Relaxed crystal structures

Ba7PbGa32O56 (C2), relaxed in r2SCAN:
{"group": "C2", "cell": {"a": 11.556, "b": 18.78, "c": 13.642, "beta": 104.67}, "sites": [["Ba", "2a", 0, 0, 0], ["Ba", "2a", 0, 0.4989, 0], ["Ba", "2b", 0, 0.2493, 0.5], ["Ba", "4c", 0.2482, 0.4416, 0.5004], ["Ba", "4c", 0.2496, 0.191, 0.9992], ["Pb", "2b", 0, 0.7508, 0.5], ["Ga", "4c", 0.0116, 0.0629, 0.6214], ["Ga", "4c", 0.013, 0.5661, 0.6201], ["Ga", "4c", 0.0144, 0.8133, 0.1209], ["Ga", "4c", 0.0149, 0.3136, 0.1222], ["Ga", "4c", 0.0213, 0.8879, 0.672], ["Ga", "4c", 0.0234, 0.1393, 0.1748], ["Ga", "4c", 0.0233, 0.3897, 0.6728], ["Ga", "4c", 0.0227, 0.6385, 0.1724], ["Ga", "4c", 0.2266, 0.0511, 0.8263], ["Ga", "4c", 0.2273, 0.5523, 0.8258], ["Ga", "4c", 0.2268, 0.8005, 0.3275], ["Ga", "4c", 0.2294, 0.3029, 0.3287], ["Ga", "4c", 0.235, 0.8764, 0.8784], ["Ga", "4c", 0.2357, 0.3774, 0.8781], ["Ga", "4c", 0.2374, 0.6267, 0.378], ["Ga", "4c", 0.239, 0.1291, 0.3814], ["O", "2a", 0, 0.3559, 0], ["O", "2a", 0, 0.8572, 0], ["O", "2b", 0, 0.1055, 0.5], ["O", "2b", 0, 0.6122, 0.5], ["O", "4c", 0.0374, 0.4757, 0.3759], ["O", "4c", 0.0402, 0.7241, 0.8745], ["O", "4c", 0.0407, 0.2249, 0.871], ["O", "4c", 0.0439, 0.9741, 0.3706], ["O", "4c", 0.0706, 0.3762, 0.8135], ["O", "4c", 0.0707, 0.8742, 0.8127], ["O", "4c", 0.0732, 0.6248, 0.3124], ["O", "4c", 0.074, 0.1267, 0.3156], ["O", "4c", 0.1003, 0.0767, 0.8768], ["O", "4c", 0.0998, 0.8233, 0.3802], ["O", "4c", 0.102, 0.3279, 0.3783], ["O", "4c", 0.1019, 0.5764, 0.8784], ["O", "4c", 0.1482, 0.8661, 0.6209], ["O", "4c", 0.1485, 0.1144, 0.1222], ["O", "4c", 0.1494, 0.3634, 0.6221], ["O", "4c", 0.1489, 0.613, 0.1216], ["O", "4c", 0.1767, 0.0643, 0.6859], ["O", "4c", 0.1774, 0.568, 0.6858], ["O", "4c", 0.1786, 0.8155, 0.1871], ["O", "4c", 0.1799, 0.3147, 0.1874], ["O", "4c", 0.2038, 0.7185, 0.6204], ["O", "4c", 0.2066, 0.2152, 0.6293], ["O", "4c", 0.2093, 0.9663, 0.1291], ["O", "4c", 0.21, 0.4654, 0.1274], ["O", "4c", 0.2485, 0.584, 0.4991], ["O", "4c", 0.2497, 0.8341, 0.0005]]}

Ba7Ga32SnO56 (C2), relaxed in r2SCAN:
{"group": "C2", "cell": {"a": 11.556, "b": 18.743, "c": 13.637, "beta": 104.72}, "sites": [["Ba", "2a", 0, 0, 0], ["Ba", "2a", 0, 0.4984, 0], ["Ba", "2b", 0, 0.2495, 0.5], ["Ba", "4c", 0.2478, 0.4417, 0.5006], ["Ba", "4c", 0.2496, 0.1911, 0.9988], ["Ga", "4c", 0.0107, 0.0626, 0.6215], ["Ga", "4c", 0.0126, 0.5673, 0.62], ["Ga", "4c", 0.0153, 0.3136, 0.1226], ["Ga", "4c", 0.0149, 0.8134, 0.1209], ["Ga", "4c", 0.0208, 0.8873, 0.671], ["Ga", "4c", 0.0234, 0.39, 0.6725], ["Ga", "4c", 0.0231, 0.6384, 0.1719], ["Ga", "4c", 0.0236, 0.1395, 0.1751], ["Ga", "4c", 0.2262, 0.0506, 0.8262], ["Ga", "4c", 0.2264, 0.8004, 0.3276], ["Ga", "4c", 0.2271, 0.5526, 0.8256], ["Ga", "4c", 0.2305, 0.3037, 0.3295], ["Ga", "4c", 0.2343, 0.876, 0.8777], ["Ga", "4c", 0.2353, 0.3775, 0.878], ["Ga", "4c", 0.2383, 0.6267, 0.3775], ["Ga", "4c", 0.2397, 0.1303, 0.3821], ["Sn", "2b", 0, 0.7447, 0.5], ["O", "2a", 0, 0.3555, 0], ["O", "2a", 0, 0.8575, 0], ["O", "2b", 0, 0.105, 0.5], ["O", "2b", 0, 0.6158, 0.5], ["O", "4c", 0.0361, 0.4763, 0.3778], ["O", "4c", 0.04, 0.724, 0.8753], ["O", "4c", 0.0413, 0.225, 0.8704], ["O", "4c", 0.0456, 0.9739, 0.3698], ["O", "4c", 0.07, 0.3769, 0.8134], ["O", "4c", 0.0701, 0.8739, 0.8122], ["O", "4c", 0.0739, 0.6253, 0.3122], ["O", "4c", 0.0749, 0.1275, 0.3164], ["O", "4c", 0.0991, 0.8218, 0.3807], ["O", "4c", 0.0996, 0.0764, 0.8762], ["O", "4c", 0.1019, 0.3279, 0.3782], ["O", "4c", 0.1015, 0.5761, 0.8781], ["O", "4c", 0.1488, 0.1149, 0.1225], ["O", "4c", 0.1495, 0.6128, 0.1217], ["O", "4c", 0.1497, 0.3635, 0.6223], ["O", "4c", 0.1516, 0.8698, 0.6237], ["O", "4c", 0.1759, 0.064, 0.6857], ["O", "4c", 0.1767, 0.5696, 0.6856], ["O", "4c", 0.1791, 0.8153, 0.187], ["O", "4c", 0.1805, 0.3136, 0.1876], ["O", "4c", 0.1998, 0.7198, 0.6166], ["O", "4c", 0.2054, 0.2151, 0.6299], ["O", "4c", 0.2092, 0.9664, 0.13], ["O", "4c", 0.2099, 0.465, 0.1273], ["O", "4c", 0.2468, 0.5844, 0.4987], ["O", "4c", 0.2497, 0.8342, 0.0005]]}

Ba7ZnGa32O56 (C2), no spin, relaxed in r2SCAN:
{"group": "C2", "cell": {"a": 11.494, "b": 18.69, "c": 13.594, "beta": 105.16}, "sites": [["Ba", "2a", 0, 0, 0], ["Ba", "2a", 0, 0.4962, 0], ["Ba", "2b", 0, 0.2495, 0.5], ["Ba", "4c", 0.2452, 0.4429, 0.502], ["Ba", "4c", 0.2488, 0.1907, 0.9972], ["Ga", "4c", 0.0023, 0.0636, 0.6213], ["Ga", "4c", 0.0078, 0.5692, 0.6195], ["Ga", "4c", 0.0187, 0.3127, 0.1247], ["Ga", "4c", 0.0157, 0.8129, 0.1208], ["Ga", "4c", 0.0171, 0.8871, 0.6676], ["Ga", "4c", 0.0219, 0.3891, 0.6714], ["Ga", "4c", 0.0246, 0.6375, 0.1699], ["Ga", "4c", 0.0278, 0.1399, 0.1777], ["Ga", "4c", 0.2229, 0.0489, 0.8255], ["Ga", "4c", 0.224, 0.7997, 0.3305], ["Ga", "4c", 0.2253, 0.5528, 0.8247], ["Ga", "4c", 0.2403, 0.3057, 0.3361], ["Ga", "4c", 0.2319, 0.8742, 0.8756], ["Ga", "4c", 0.2345, 0.377, 0.8771], ["Ga", "4c", 0.243, 0.6262, 0.376], ["Ga", "4c", 0.2519, 0.1355, 0.3879], ["Zn", "2b", 0, 0.7305, 0.5], ["O", "2a", 0, 0.353, 0], ["O", "2a", 0, 0.858, 0], ["O", "2b", 0, 0.1046, 0.5], ["O", "2b", 0, 0.62, 0.5], ["O", "4c", 0.0338, 0.4765, 0.3799], ["O", "4c", 0.0391, 0.7231, 0.8778], ["O", "4c", 0.0407, 0.2248, 0.868], ["O", "4c", 0.0527, 0.9749, 0.3653], ["O", "4c", 0.0672, 0.377, 0.8129], ["O", "4c", 0.0671, 0.8723, 0.8097], ["O", "4c", 0.0775, 0.625, 0.3106], ["O", "4c", 0.0846, 0.1322, 0.3207], ["O", "4c", 0.0968, 0.8179, 0.3865], ["O", "4c", 0.0946, 0.0753, 0.873], ["O", "4c", 0.1059, 0.3269, 0.3797], ["O", "4c", 0.1002, 0.5746, 0.879], ["O", "4c", 0.1505, 0.1154, 0.1219], ["O", "4c", 0.152, 0.6113, 0.1213], ["O", "4c", 0.149, 0.3627, 0.6215], ["O", "4c", 0.1531, 0.8785, 0.6252], ["O", "4c", 0.1697, 0.0637, 0.685], ["O", "4c", 0.1725, 0.5745, 0.6853], ["O", "4c", 0.1802, 0.815, 0.189], ["O", "4c", 0.1856, 0.3107, 0.1917], ["O", "4c", 0.1756, 0.7249, 0.6004], ["O", "4c", 0.2024, 0.2149, 0.631], ["O", "4c", 0.2104, 0.9661, 0.133], ["O", "4c", 0.2112, 0.4633, 0.1281], ["O", "4c", 0.2431, 0.5854, 0.4971], ["O", "4c", 0.2488, 0.8339, 0.0003]]}

Ba7CdGa32O56 (C2), relaxed in r2SCAN:
{"group": "C2", "cell": {"a": 11.515, "b": 18.729, "c": 13.586, "beta": 104.66}, "sites": [["Ba", "2a", 0, 0, 0], ["Ba", "2a", 0, 0.4973, 0], ["Ba", "2b", 0, 0.2486, 0.5], ["Ba", "4c", 0.2449, 0.4436, 0.5003], ["Ba", "4c", 0.249, 0.1907, 0.998], ["Cd", "2b", 0, 0.7474, 0.5], ["Ga", "4c", 0.0068, 0.0621, 0.6217], ["Ga", "4c", 0.0114, 0.5691, 0.6188], ["Ga", "4c", 0.014, 0.8128, 0.1208], ["Ga", "4c", 0.0153, 0.3134, 0.1237], ["Ga", "4c", 0.0206, 0.8866, 0.6689], ["Ga", "4c", 0.0232, 0.6376, 0.1707], ["Ga", "4c", 0.0252, 0.1398, 0.1764], ["Ga", "4c", 0.0258, 0.3901, 0.6714], ["Ga", "4c", 0.2224, 0.7992, 0.331], ["Ga", "4c", 0.2249, 0.0497, 0.8261], ["Ga", "4c", 0.2268, 0.5527, 0.8251], ["Ga", "4c", 0.2321, 0.305, 0.3322], ["Ga", "4c", 0.2341, 0.875, 0.8776], ["Ga", "4c", 0.2366, 0.3772, 0.8765], ["Ga", "4c", 0.2399, 0.6261, 0.3766], ["Ga", "4c", 0.2449, 0.1334, 0.3848], ["O", "2a", 0, 0.3545, 0], ["O", "2a", 0, 0.8575, 0], ["O", "2b", 0, 0.1038, 0.5], ["O", "2b", 0, 0.6188, 0.5], ["O", "4c", 0.0321, 0.4767, 0.3795], ["O", "4c", 0.0402, 0.7231, 0.8768], ["O", "4c", 0.0416, 0.225, 0.8689], ["O", "4c", 0.0491, 0.9733, 0.3677], ["O", "4c", 0.0701, 0.8724, 0.8104], ["O", "4c", 0.0705, 0.377, 0.8128], ["O", "4c", 0.0756, 0.6244, 0.3109], ["O", "4c", 0.0787, 0.1293, 0.3183], ["O", "4c", 0.093, 0.8171, 0.3861], ["O", "4c", 0.0973, 0.076, 0.875], ["O", "4c", 0.1007, 0.3282, 0.3788], ["O", "4c", 0.1014, 0.5752, 0.8791], ["O", "4c", 0.1493, 0.1152, 0.1219], ["O", "4c", 0.1507, 0.6119, 0.1212], ["O", "4c", 0.1531, 0.363, 0.6217], ["O", "4c", 0.1527, 0.8727, 0.6218], ["O", "4c", 0.1731, 0.0631, 0.6854], ["O", "4c", 0.1755, 0.5724, 0.6857], ["O", "4c", 0.1773, 0.8156, 0.19], ["O", "4c", 0.1812, 0.3129, 0.1892], ["O", "4c", 0.1924, 0.7231, 0.6096], ["O", "4c", 0.2046, 0.2147, 0.6301], ["O", "4c", 0.2086, 0.9664, 0.1319], ["O", "4c", 0.2105, 0.4642, 0.1273], ["O", "4c", 0.2459, 0.5848, 0.4983], ["O", "4c", 0.2487, 0.8339, 0.0013]]}

Ba7MgGa32O56 (C2), relaxed in r2SCAN:
{"group": "C2", "cell": {"a": 11.489, "b": 18.682, "c": 13.555, "beta": 104.63}, "sites": [["Ba", "2a", 0, 0, 0], ["Ba", "2a", 0, 0.4965, 0], ["Ba", "2b", 0, 0.2485, 0.5], ["Ba", "4c", 0.243, 0.445, 0.5], ["Ba", "4c", 0.2488, 0.1908, 0.9974], ["Mg", "2b", 0, 0.74, 0.5], ["Ga", "4c", 0.0044, 0.0617, 0.6218], ["Ga", "4c", 0.0109, 0.5712, 0.6178], ["Ga", "4c", 0.0141, 0.8126, 0.1208], ["Ga", "4c", 0.0158, 0.3134, 0.1247], ["Ga", "4c", 0.0202, 0.8859, 0.6672], ["Ga", "4c", 0.0235, 0.6373, 0.17], ["Ga", "4c", 0.026, 0.1401, 0.1773], ["Ga", "4c", 0.0269, 0.3905, 0.6705], ["Ga", "4c", 0.2195, 0.799, 0.333], ["Ga", "4c", 0.2241, 0.0489, 0.8258], ["Ga", "4c", 0.2266, 0.5531, 0.8244], ["Ga", "4c", 0.2341, 0.3059, 0.3342], ["Ga", "4c", 0.2335, 0.8742, 0.8769], ["Ga", "4c", 0.2368, 0.3772, 0.8755], ["Ga", "4c", 0.2413, 0.6261, 0.3759], ["Ga", "4c", 0.2475, 0.1365, 0.3864], ["O", "2a", 0, 0.3537, 0], ["O", "2a", 0, 0.8577, 0], ["O", "2b", 0, 0.1031, 0.5], ["O", "2b", 0, 0.6244, 0.5], ["O", "4c", 0.0287, 0.4777, 0.3818], ["O", "4c", 0.0403, 0.7227, 0.8779], ["O", "4c", 0.0424, 0.2252, 0.8676], ["O", "4c", 0.0517, 0.9727, 0.3669], ["O", "4c", 0.0701, 0.3777, 0.8122], ["O", "4c", 0.0695, 0.8718, 0.8094], ["O", "4c", 0.0767, 0.6249, 0.3106], ["O", "4c", 0.0809, 0.1309, 0.3198], ["O", "4c", 0.0882, 0.8133, 0.3887], ["O", "4c", 0.0956, 0.0755, 0.8738], ["O", "4c", 0.1005, 0.3285, 0.3792], ["O", "4c", 0.101, 0.5745, 0.8791], ["O", "4c", 0.1497, 0.1157, 0.1218], ["O", "4c", 0.1516, 0.6115, 0.1214], ["O", "4c", 0.155, 0.363, 0.6212], ["O", "4c", 0.1565, 0.8773, 0.6246], ["O", "4c", 0.1714, 0.0627, 0.685], ["O", "4c", 0.1745, 0.5754, 0.6855], ["O", "4c", 0.177, 0.8156, 0.1915], ["O", "4c", 0.1821, 0.3116, 0.1902], ["O", "4c", 0.1841, 0.7258, 0.6038], ["O", "4c", 0.2039, 0.215, 0.6299], ["O", "4c", 0.2082, 0.9665, 0.1339], ["O", "4c", 0.2105, 0.4636, 0.1272], ["O", "4c", 0.2435, 0.5859, 0.4979], ["O", "4c", 0.2484, 0.8341, 0.0018]]}

Ba7CaGa32O56 (C2), relaxed in r2SCAN:
{"group": "C2", "cell": {"a": 11.533, "b": 18.736, "c": 13.615, "beta": 104.82}, "sites": [["Ba", "2a", 0, 0, 0], ["Ba", "2a", 0, 0.4979, 0], ["Ba", "2b", 0, 0.249, 0.5], ["Ba", "4c", 0.2469, 0.4416, 0.5002], ["Ba", "4c", 0.2491, 0.1905, 0.9984], ["Ca", "2b", 0, 0.7535, 0.5], ["Ga", "4c", 0.0084, 0.0622, 0.6214], ["Ga", "4c", 0.0112, 0.5683, 0.6181], ["Ga", "4c", 0.0146, 0.8128, 0.1208], ["Ga", "4c", 0.0159, 0.3134, 0.1234], ["Ga", "4c", 0.0189, 0.8864, 0.6703], ["Ga", "4c", 0.0232, 0.6378, 0.1717], ["Ga", "4c", 0.0236, 0.3902, 0.6719], ["Ga", "4c", 0.0249, 0.1393, 0.176], ["Ga", "4c", 0.2255, 0.0501, 0.8261], ["Ga", "4c", 0.2265, 0.5523, 0.825], ["Ga", "4c", 0.2257, 0.7994, 0.329], ["Ga", "4c", 0.2324, 0.3028, 0.3317], ["Ga", "4c", 0.2342, 0.8753, 0.8779], ["Ga", "4c", 0.2356, 0.3771, 0.8773], ["Ga", "4c", 0.2395, 0.6259, 0.3772], ["Ga", "4c", 0.2431, 0.1309, 0.3839], ["O", "2a", 0, 0.3547, 0], ["O", "2a", 0, 0.8573, 0], ["O", "2b", 0, 0.1043, 0.5], ["O", "2b", 0, 0.6177, 0.5], ["O", "4c", 0.0355, 0.4766, 0.3784], ["O", "4c", 0.0401, 0.7234, 0.8758], ["O", "4c", 0.0406, 0.2248, 0.8695], ["O", "4c", 0.047, 0.9732, 0.3688], ["O", "4c", 0.0698, 0.3767, 0.813], ["O", "4c", 0.0699, 0.873, 0.8113], ["O", "4c", 0.075, 0.6248, 0.3119], ["O", "4c", 0.0771, 0.1277, 0.3174], ["O", "4c", 0.0979, 0.8188, 0.383], ["O", "4c", 0.0986, 0.0762, 0.8758], ["O", "4c", 0.1016, 0.5756, 0.8788], ["O", "4c", 0.103, 0.3285, 0.3789], ["O", "4c", 0.1436, 0.865, 0.616], ["O", "4c", 0.1492, 0.1146, 0.1223], ["O", "4c", 0.1502, 0.363, 0.6219], ["O", "4c", 0.1499, 0.6122, 0.1215], ["O", "4c", 0.1744, 0.0628, 0.6855], ["O", "4c", 0.1757, 0.5699, 0.6852], ["O", "4c", 0.1787, 0.8152, 0.1882], ["O", "4c", 0.1817, 0.3137, 0.1895], ["O", "4c", 0.1961, 0.7202, 0.6121], ["O", "4c", 0.204, 0.2143, 0.6307], ["O", "4c", 0.2092, 0.9661, 0.1305], ["O", "4c", 0.2103, 0.4644, 0.1278], ["O", "4c", 0.2472, 0.5834, 0.4982], ["O", "4c", 0.2493, 0.8337, 0.0008]]}

Ba7SrGa32O56 (C2), relaxed in r2SCAN:
{"group": "C2", "cell": {"a": 11.555, "b": 18.772, "c": 13.641, "beta": 104.76}, "sites": [["Ba", "2a", 0, 0, 0], ["Ba", "2a", 0, 0.4989, 0], ["Ba", "2b", 0, 0.2495, 0.5], ["Ba", "4c", 0.2485, 0.4411, 0.5001], ["Ba", "4c", 0.2496, 0.1908, 0.9991], ["Sr", "2b", 0, 0.7528, 0.5], ["Ga", "4c", 0.0112, 0.0628, 0.6213], ["Ga", "4c", 0.0125, 0.5664, 0.6192], ["Ga", "4c", 0.0154, 0.3136, 0.1224], ["Ga", "4c", 0.0147, 0.8133, 0.1209], ["Ga", "4c", 0.0201, 0.8875, 0.672], ["Ga", "4c", 0.0227, 0.3899, 0.6727], ["Ga", "4c", 0.0229, 0.6385, 0.1726], ["Ga", "4c", 0.0237, 0.1392, 0.1749], ["Ga", "4c", 0.2265, 0.051, 0.8263], ["Ga", "4c", 0.227, 0.5522, 0.8256], ["Ga", "4c", 0.2273, 0.8006, 0.3274], ["Ga", "4c", 0.2304, 0.3022, 0.3294], ["Ga", "4c", 0.2354, 0.3773, 0.8782], ["Ga", "4c", 0.2348, 0.8763, 0.8783], ["Ga", "4c", 0.2379, 0.6265, 0.378], ["Ga", "4c", 0.2395, 0.129, 0.3817], ["O", "2a", 0, 0.3557, 0], ["O", "2a", 0, 0.8572, 0], ["O", "2b", 0, 0.1055, 0.5], ["O", "2b", 0, 0.6133, 0.5], ["O", "4c", 0.038, 0.4759, 0.3761], ["O", "4c", 0.0403, 0.2249, 0.8709], ["O", "4c", 0.0402, 0.7241, 0.8743], ["O", "4c", 0.0439, 0.9739, 0.3707], ["O", "4c", 0.0701, 0.3763, 0.8135], ["O", "4c", 0.0704, 0.8742, 0.8126], ["O", "4c", 0.0733, 0.6253, 0.3129], ["O", "4c", 0.0742, 0.1265, 0.3157], ["O", "4c", 0.1004, 0.0767, 0.8769], ["O", "4c", 0.1007, 0.8227, 0.3803], ["O", "4c", 0.1018, 0.5764, 0.8783], ["O", "4c", 0.103, 0.3282, 0.3785], ["O", "4c", 0.1442, 0.8635, 0.618], ["O", "4c", 0.1487, 0.1143, 0.1223], ["O", "4c", 0.1487, 0.3634, 0.6221], ["O", "4c", 0.1489, 0.613, 0.1218], ["O", "4c", 0.1766, 0.0639, 0.6858], ["O", "4c", 0.1771, 0.5678, 0.6855], ["O", "4c", 0.1791, 0.8154, 0.1869], ["O", "4c", 0.1806, 0.3146, 0.1881], ["O", "4c", 0.2028, 0.7181, 0.6185], ["O", "4c", 0.2061, 0.215, 0.6295], ["O", "4c", 0.21, 0.4652, 0.1276], ["O", "4c", 0.2095, 0.9662, 0.129], ["O", "4c", 0.2487, 0.5835, 0.4989], ["O", "4c", 0.2498, 0.8339, 0.0004]]}

Ba7Ga32SnO56 (C2), no spin, relaxed in r2SCAN:
{"group": "C2", "cell": {"a": 11.556, "b": 18.742, "c": 13.636, "beta": 104.72}, "sites": [["Ba", "2a", 0, 0, 0], ["Ba", "2a", 0, 0.4984, 0], ["Ba", "2b", 0, 0.2495, 0.5], ["Ba", "4c", 0.2479, 0.4417, 0.5006], ["Ba", "4c", 0.2496, 0.1912, 0.9988], ["Ga", "4c", 0.0107, 0.0626, 0.6215], ["Ga", "4c", 0.0126, 0.5673, 0.6201], ["Ga", "4c", 0.0153, 0.3136, 0.1226], ["Ga", "4c", 0.0149, 0.8134, 0.1209], ["Ga", "4c", 0.0208, 0.8873, 0.671], ["Ga", "4c", 0.0234, 0.3901, 0.6725], ["Ga", "4c", 0.0231, 0.6384, 0.1719], ["Ga", "4c", 0.0236, 0.1395, 0.1751], ["Ga", "4c", 0.2262, 0.0506, 0.8262], ["Ga", "4c", 0.2264, 0.8004, 0.3276], ["Ga", "4c", 0.2271, 0.5526, 0.8256], ["Ga", "4c", 0.2306, 0.3037, 0.3295], ["Ga", "4c", 0.2343, 0.876, 0.8777], ["Ga", "4c", 0.2353, 0.3775, 0.878], ["Ga", "4c", 0.2383, 0.6268, 0.3775], ["Ga", "4c", 0.2396, 0.1303, 0.382], ["Sn", "2b", 0, 0.7446, 0.5], ["O", "2a", 0, 0.3555, 0], ["O", "2a", 0, 0.8575, 0], ["O", "2b", 0, 0.105, 0.5], ["O", "2b", 0, 0.6158, 0.5], ["O", "4c", 0.0362, 0.4763, 0.3778], ["O", "4c", 0.04, 0.7241, 0.8753], ["O", "4c", 0.0413, 0.2251, 0.8704], ["O", "4c", 0.0456, 0.974, 0.3697], ["O", "4c", 0.0699, 0.3769, 0.8134], ["O", "4c", 0.07, 0.8739, 0.8122], ["O", "4c", 0.0739, 0.6253, 0.3122], ["O", "4c", 0.0749, 0.1276, 0.3164], ["O", "4c", 0.0992, 0.8218, 0.3807], ["O", "4c", 0.0996, 0.0765, 0.8763], ["O", "4c", 0.1019, 0.3279, 0.3782], ["O", "4c", 0.1016, 0.5761, 0.8781], ["O", "4c", 0.1488, 0.1149, 0.1225], ["O", "4c", 0.1494, 0.6128, 0.1217], ["O", "4c", 0.1496, 0.3635, 0.6222], ["O", "4c", 0.1517, 0.8699, 0.6238], ["O", "4c", 0.1759, 0.064, 0.6857], ["O", "4c", 0.1767, 0.5696, 0.6856], ["O", "4c", 0.1791, 0.8153, 0.187], ["O", "4c", 0.1805, 0.3136, 0.1876], ["O", "4c", 0.1998, 0.7197, 0.6166], ["O", "4c", 0.2054, 0.2151, 0.6299], ["O", "4c", 0.2092, 0.9664, 0.13], ["O", "4c", 0.2099, 0.465, 0.1273], ["O", "4c", 0.2467, 0.5844, 0.4986], ["O", "4c", 0.2497, 0.8342, 0.0004]]}
